Relaxed surfaces of IrGa5Si3O15 (P21/m)

Miller indices refer to the conventional cell with roughly a = 7.7 Å, b = 6.0 Å, c = 11.9 Å, beta = 98.9°. A slab's termination, or an adsorbate's site, needn't be the most stable one. Unless it was free, the lattice is the bulk crystal's, which may come from another functional.

A (001) slab (10 Ga, 2 Ir, 30 O and 6 Si atoms), relaxed in r2SCAN:
48
Lattice="6.0231 0 0 0 7.6047 0 0 0 26.6259" pbc="T T F"
O 0.128 6.509 7.256
O 2.884 6.509 7.256
Ga 4.517 6.37 8.029
Si 1.506 6.32 8.071
O 4.517 4.56 8.612
O 1.506 4.715 8.664
Ga 3.017 3.728 9.404
Ga 6.018 3.728 9.404
O 1.506 7.189 9.419
O 4.517 7.362 9.588
O 4.517 2.442 9.792
O 1.506 2.589 9.836
Ga 1.506 0.867 10.616
Si 4.517 0.99 10.56
O 3.152 4.659 11.152
O 5.882 4.659 11.152
O 3.173 1.036 11.536
O 5.862 1.036 11.536
Ga 1.506 4.975 11.994
Si 4.517 4.799 12.089
O 1.506 6.789 12.238
O 4.517 6.311 12.74
O 4.517 3.641 13.165
Ir 0 0 13.313
Ir 3.012 0 13.313
O 1.506 3.964 13.461
O 1.506 1.294 13.886
O 4.517 0.816 14.388
Si 1.506 2.806 14.536
Ga 4.517 2.63 14.632
O 0.161 6.569 15.09
O 2.851 6.569 15.09
O 0.141 2.946 15.474
O 2.871 2.946 15.474
Ga 4.517 6.738 16.01
Si 1.506 6.615 16.066
O 4.517 5.016 16.79
O 1.506 5.163 16.834
O 1.506 0.243 17.038
O 4.517 0.416 17.207
Ga 0.005 3.877 17.222
Ga 3.006 3.877 17.222
O 4.517 2.89 17.962
O 1.506 3.045 18.014
Ga 1.506 1.235 18.597
Si 4.517 1.285 18.555
O 3.14 1.095 19.37
O 5.895 1.095 19.37

A (001) slab with H added as an adsorbate (10 Ga, 1 H, 2 Ir, 30 O and 6 Si atoms), relaxed in r2SCAN with the first 36 atoms held:
49
Lattice="6.0231 0 0 0 7.6047 0 0 0 26.6259" pbc="T T F"
O 0.128 6.509 6.006
O 2.884 6.509 6.006
Si 1.506 6.32 6.821
Ga 4.517 6.37 6.779
O 4.517 4.56 7.362
O 1.506 4.715 7.414
Ga 3.017 3.728 8.154
Ga 6.018 3.728 8.154
O 1.506 7.189 8.169
O 4.517 7.362 8.338
O 4.517 2.442 8.542
O 1.506 2.589 8.586
Si 4.517 0.99 9.31
Ga 1.506 0.867 9.366
O 3.152 4.659 9.902
O 5.882 4.659 9.902
O 3.173 1.036 10.286
O 5.862 1.036 10.286
Ga 1.506 4.975 10.744
Si 4.517 4.799 10.839
O 1.506 6.789 10.988
O 4.517 6.311 11.49
O 4.517 3.641 11.915
Ir 0 0 12.063
Ir 3.012 0 12.063
O 1.506 3.964 12.211
O 1.506 1.294 12.636
O 4.517 0.816 13.138
Si 1.506 2.806 13.286
Ga 4.517 2.63 13.382
O 0.161 6.569 13.84
O 2.851 6.569 13.84
O 0.141 2.946 14.224
O 2.871 2.946 14.224
Si 1.506 6.615 14.816
Ga 4.517 6.738 14.76
O 4.507 5.014 15.554
O 1.491 5.194 15.625
O 1.562 0.268 15.778
Ga 2.988 3.928 15.984
Ga 6.019 3.916 15.969
O 4.709 0.261 16.133
O 4.509 2.831 16.762
O 1.479 3.064 16.846
Ga 1.579 1.274 17.264
Si 4.447 1.277 17.303
O 3.136 1.031 18.2
O 5.878 1.07 18.267
H 5.878 1.564 19.1

A (001) slab with H added as an adsorbate (10 Ga, 1 H, 2 Ir, 30 O and 6 Si atoms), relaxed in r2SCAN with the first 36 atoms held:
49
Lattice="6.0231 0 0 0 7.6047 0 0 0 26.6259" pbc="T T F"
O 0.128 6.509 6.006
O 2.884 6.509 6.006
Si 1.506 6.32 6.821
Ga 4.517 6.37 6.779
O 4.517 4.56 7.362
O 1.506 4.715 7.414
Ga 3.017 3.728 8.154
Ga 6.018 3.728 8.154
O 1.506 7.189 8.169
O 4.517 7.362 8.338
O 4.517 2.442 8.542
O 1.506 2.589 8.586
Si 4.517 0.99 9.31
Ga 1.506 0.867 9.366
O 3.152 4.659 9.902
O 5.882 4.659 9.902
O 3.173 1.036 10.286
O 5.862 1.036 10.286
Ga 1.506 4.975 10.744
Si 4.517 4.799 10.839
O 1.506 6.789 10.988
O 4.517 6.311 11.49
O 4.517 3.641 11.915
Ir 0 0 12.063
Ir 3.012 0 12.063
O 1.506 3.964 12.211
O 1.506 1.294 12.636
O 4.517 0.816 13.138
Si 1.506 2.806 13.286
Ga 4.517 2.63 13.382
O 0.161 6.569 13.84
O 2.851 6.569 13.84
O 0.141 2.946 14.224
O 2.871 2.946 14.224
Si 1.506 6.615 14.816
Ga 4.517 6.738 14.76
O 1.506 5.164 15.58
O 4.518 5.022 15.656
O 1.509 0.229 15.842
Ga 0.02 3.875 15.977
Ga 2.992 3.874 15.977
O 4.517 2.648 16.531
O 4.527 7.549 16.478
O 1.506 3.038 16.806
H 4.536 6.747 17.035
Ga 1.507 1.267 17.395
Si 4.518 1.334 17.524
O 3.117 1.155 18.275
O 5.919 1.157 18.276

A (001) slab with H added as an adsorbate (10 Ga, 1 H, 2 Ir, 30 O and 6 Si atoms, net moment 1 μB), relaxed in r2SCAN with the first 36 atoms held:
49
Lattice="6.0231 0 0 0 7.6047 0 0 0 26.6259" pbc="T T F"
O 0.128 6.509 6.006
O 2.884 6.509 6.006
Si 1.506 6.32 6.821
Ga 4.517 6.37 6.779
O 4.517 4.56 7.362
O 1.506 4.715 7.414
Ga 3.017 3.728 8.154
Ga 6.018 3.728 8.154
O 1.506 7.189 8.169
O 4.517 7.362 8.338
O 4.517 2.442 8.542
O 1.506 2.589 8.586
Si 4.517 0.99 9.31
Ga 1.506 0.867 9.366
O 3.152 4.659 9.902
O 5.882 4.659 9.902
O 3.173 1.036 10.286
O 5.862 1.036 10.286
Ga 1.506 4.975 10.744
Si 4.517 4.799 10.839
O 1.506 6.789 10.988
O 4.517 6.311 11.49
O 4.517 3.641 11.915
Ir 0 0 12.063
Ir 3.012 0 12.063
O 1.506 3.964 12.211
O 1.506 1.294 12.636
O 4.517 0.816 13.138
Si 1.506 2.806 13.286
Ga 4.517 2.63 13.382
O 0.161 6.569 13.84
O 2.851 6.569 13.84
O 0.141 2.946 14.224
O 2.871 2.946 14.224
Si 1.506 6.615 14.816
Ga 4.517 6.738 14.76
O 4.505 5.003 15.509
O 1.517 5.156 15.57
O 1.499 0.232 15.8
O 4.512 0.376 15.993
Ga 0.003 3.892 16.007
Ga 3.003 3.871 15.957
O 4.501 2.867 16.697
O 1.517 3.027 16.756
Si 4.511 1.277 17.317
Ga 1.505 1.227 17.355
H 5.906 4.877 17.748
O 3.136 1.089 18.139
O 5.893 1.105 18.132
